Relaxed structures: Pmmn CuTe(001) on P-31m Ta2N(10-10)

8 cells of CuTe(001) on 4 of Ta2N(10-10), with [110] along [1-210]; the film is strained by +4.0% and −1.8% in the plane and −1.5% along its normal. The learned potential PET-MAD placed the film on the substrate, for up to three pairs of terminations. DFT then relaxed up to 6 Å on each side of the interface, with the rest of the substrate held and the rest of the film rigid, and the same atoms of each slab alone.

The interface (32 Cu, 36 N, 72 Ta and 32 Te atoms), relaxed in r2SCAN+rVV10:
172
Lattice="0 5.2791 0 -19.6928 0 0 0 0 38.4" pbc="T T F"
N -17.234 2.641 6.634
N -12.31 2.641 6.634
N -7.387 2.641 6.634
N -2.464 2.641 6.634
Ta -16.203 0.927 6.788
Ta -11.28 0.927 6.788
Ta -6.357 0.927 6.788
Ta -1.434 0.927 6.788
Ta -18.269 4.347 6.78
Ta -13.346 4.347 6.78
Ta -8.423 4.347 6.78
Ta -3.5 4.347 6.78
N -14.77 0.001 8.093
N -9.847 0.001 8.093
N -4.923 0.001 8.093
N 0 0.001 8.093
Ta -18.484 1.736 8.164
Ta -13.561 1.736 8.164
Ta -8.638 1.736 8.164
Ta -3.714 1.736 8.164
Ta -15.979 3.539 8.161
Ta -11.055 3.539 8.161
Ta -6.132 3.539 8.161
Ta -1.209 3.539 8.161
Ta -15.988 0.862 9.693
Ta -11.064 0.862 9.693
Ta -6.141 0.862 9.693
Ta -1.218 0.862 9.693
N -17.231 2.643 9.687
N -12.307 2.643 9.687
N -7.384 2.643 9.687
N -2.461 2.643 9.687
Ta -18.484 4.417 9.693
Ta -13.561 4.417 9.693
Ta -8.638 4.417 9.693
Ta -3.715 4.417 9.693
Ta -18.473 1.767 11.22
Ta -13.549 1.767 11.22
Ta -8.626 1.767 11.22
Ta -3.703 1.767 11.22
Ta -15.99 3.51 11.218
Ta -11.067 3.51 11.218
Ta -6.143 3.51 11.218
Ta -1.22 3.51 11.218
N -17.231 5.278 11.216
N -12.308 5.278 11.216
N -7.385 5.278 11.216
N -2.461 5.278 11.216
Ta -15.982 0.88 12.741
Ta -11.059 0.88 12.741
Ta -6.136 0.88 12.741
Ta -1.213 0.88 12.741
N -14.77 2.64 12.741
N -9.846 2.64 12.741
N -4.923 2.64 12.741
N 0 2.64 12.741
Ta -18.48 4.399 12.741
Ta -13.557 4.399 12.741
Ta -8.634 4.399 12.741
Ta -3.71 4.399 12.741
Ta -18.469 1.762 14.241
Ta -15.996 3.513 14.239
N -12.3 0.009 14.27
N -7.383 0 14.276
Ta -13.55 1.773 14.261
Ta -8.624 1.765 14.261
Ta -3.71 1.753 14.265
Ta -11.056 3.526 14.264
Ta -6.142 3.515 14.261
Ta -1.217 3.505 14.265
N -17.233 5.277 14.258
N -2.465 5.27 14.272
Ta -1.208 0.84 15.797
Ta -15.973 0.862 15.774
Ta -11.069 0.878 15.822
Ta -6.124 0.862 15.8
N -17.232 2.633 15.76
N -7.383 2.642 15.787
N -2.465 2.614 15.79
N -12.3 2.662 15.786
Ta -18.485 4.407 15.783
Ta -13.556 4.434 15.79
Ta -8.644 4.42 15.797
Ta -3.7 4.398 15.819
Ta -3.718 1.734 17.319
Ta -18.506 1.758 17.268
Ta -13.587 1.805 17.31
Ta -8.669 1.783 17.295
Ta -15.949 3.501 17.26
Ta -11.047 3.542 17.318
Ta -6.103 3.505 17.296
Ta -1.173 3.463 17.317
N -14.789 0.02 17.377
N -19.663 5.243 17.396
N -9.869 0.035 17.465
N -4.902 5.25 17.469
N -17.215 2.623 18.633
Ta -1.372 0.83 18.742
Ta -16.183 0.909 18.731
N -7.391 2.649 18.715
N -2.407 2.552 18.734
N -12.362 2.725 18.722
Ta -13.396 4.444 18.728
Ta -6.324 0.949 18.768
Ta -11.263 1.029 18.845
Ta -3.509 4.247 18.834
Ta -18.262 4.335 18.761
Ta -8.445 4.353 18.763
Te -4.817 2.338 20.799
Te -10.011 3.081 20.804
Te -19.251 0.653 20.856
Te -15.128 4.752 20.93
Te -7.427 0.069 21.189
Te -2.216 4.42 21.332
Te -12.569 1.062 21.359
Te -17.284 2.767 21.568
Cu -3.464 0.887 22.642
Cu -6.178 3.699 22.639
Cu -8.63 1.735 22.656
Cu -11.331 4.603 22.681
Cu -15.894 1.141 22.996
Cu -1.33 2.631 22.978
Cu -13.448 2.896 22.966
Cu -18.678 4.353 22.999
Cu -5.979 1.292 23.156
Cu -8.844 4.136 23.17
Cu -3.802 3.21 23.342
Cu -10.98 2.287 23.396
Cu -18.719 1.679 23.617
Cu -15.796 3.832 23.588
Cu -13.672 0.112 23.682
Cu -1.156 0.108 23.68
Te -9.8 0.544 24.786
Te -7.392 2.726 24.773
Te -5.003 4.904 24.768
Te -17.269 0.101 25.024
Te -2.677 1.607 25.071
Te -14.691 2.028 25.107
Te -0.141 3.481 25.148
Te -12.15 3.887 25.096
Te -7.412 0.097 28.16
Te -0.027 0.757 28.16
Te -12.335 1.417 28.16
Te -4.95 2.077 28.16
Te -17.258 2.737 28.16
Te -9.873 3.397 28.16
Te -2.489 4.056 28.16
Te -14.797 4.716 28.16
Cu -3.719 0.43 29.759
Cu -16.027 1.09 29.759
Cu -8.643 1.75 29.759
Cu -1.258 2.409 29.759
Cu -13.566 3.069 29.759
Cu -6.181 3.729 29.759
Cu -18.489 4.389 29.759
Cu -11.104 5.049 29.759
Cu -13.563 0.42 30.34
Cu -6.178 1.08 30.34
Cu -18.486 1.74 30.34
Cu -11.101 2.4 30.34
Cu -3.716 3.059 30.34
Cu -16.024 3.719 30.34
Cu -8.639 4.379 30.34
Cu -1.255 5.039 30.34
Te -17.255 0.09 31.949
Te -9.87 0.75 31.949
Te -2.485 1.41 31.949
Te -14.793 2.07 31.949
Te -7.409 2.73 31.949
Te -0.024 3.389 31.949
Te -12.332 4.049 31.949
Te -4.947 4.709 31.949

The strained slab of Pmmn CuTe(001) alone (32 Cu and 32 Te atoms), relaxed in r2SCAN+rVV10:
64
Lattice="0 5.2791 0 -19.6928 0 0 0 0 24" pbc="T T F"
Te -7.394 0.093 6.7
Te -0.011 0.754 6.695
Te -12.318 1.413 6.7
Te -4.934 2.072 6.697
Te -17.242 2.733 6.697
Te -9.855 3.392 6.698
Te -2.47 4.052 6.697
Te -14.779 4.714 6.697
Cu -3.693 0.424 8.306
Cu -16.016 1.076 8.308
Cu -8.614 1.752 8.309
Cu -1.241 2.399 8.309
Cu -13.543 3.068 8.308
Cu -6.168 3.714 8.31
Cu -18.458 4.393 8.303
Cu -11.084 5.039 8.309
Cu -13.548 0.423 8.888
Cu -6.157 1.079 8.889
Cu -18.472 1.739 8.886
Cu -11.083 2.398 8.892
Cu -3.698 3.059 8.888
Cu -16.006 3.718 8.886
Cu -8.623 4.381 8.891
Cu -1.233 5.038 8.887
Te -17.24 0.09 10.49
Te -9.855 0.75 10.488
Te -2.471 1.409 10.49
Te -14.782 2.069 10.487
Te -7.392 2.727 10.493
Te -0.009 3.389 10.486
Te -12.318 4.051 10.489
Te -4.929 4.711 10.486
Te -7.399 0.095 13.515
Te -0.014 0.755 13.515
Te -12.322 1.415 13.515
Te -4.937 2.075 13.515
Te -17.245 2.735 13.515
Te -9.86 3.395 13.515
Te -2.476 4.055 13.515
Te -14.784 4.715 13.515
Cu -3.707 0.428 15.114
Cu -16.015 1.088 15.114
Cu -8.63 1.748 15.114
Cu -1.245 2.408 15.114
Cu -13.553 3.067 15.114
Cu -6.168 3.727 15.114
Cu -18.476 4.387 15.114
Cu -11.091 5.047 15.114
Cu -13.55 0.418 15.695
Cu -6.165 1.078 15.695
Cu -18.473 1.738 15.695
Cu -11.088 2.398 15.695
Cu -3.703 3.057 15.695
Cu -16.011 3.717 15.695
Cu -8.626 4.377 15.695
Cu -1.242 5.037 15.695
Te -17.242 0.088 17.305
Te -9.857 0.748 17.305
Te -2.473 1.408 17.305
Te -14.78 2.068 17.305
Te -7.396 2.728 17.305
Te -0.011 3.388 17.305
Te -12.319 4.047 17.305
Te -4.934 4.707 17.305
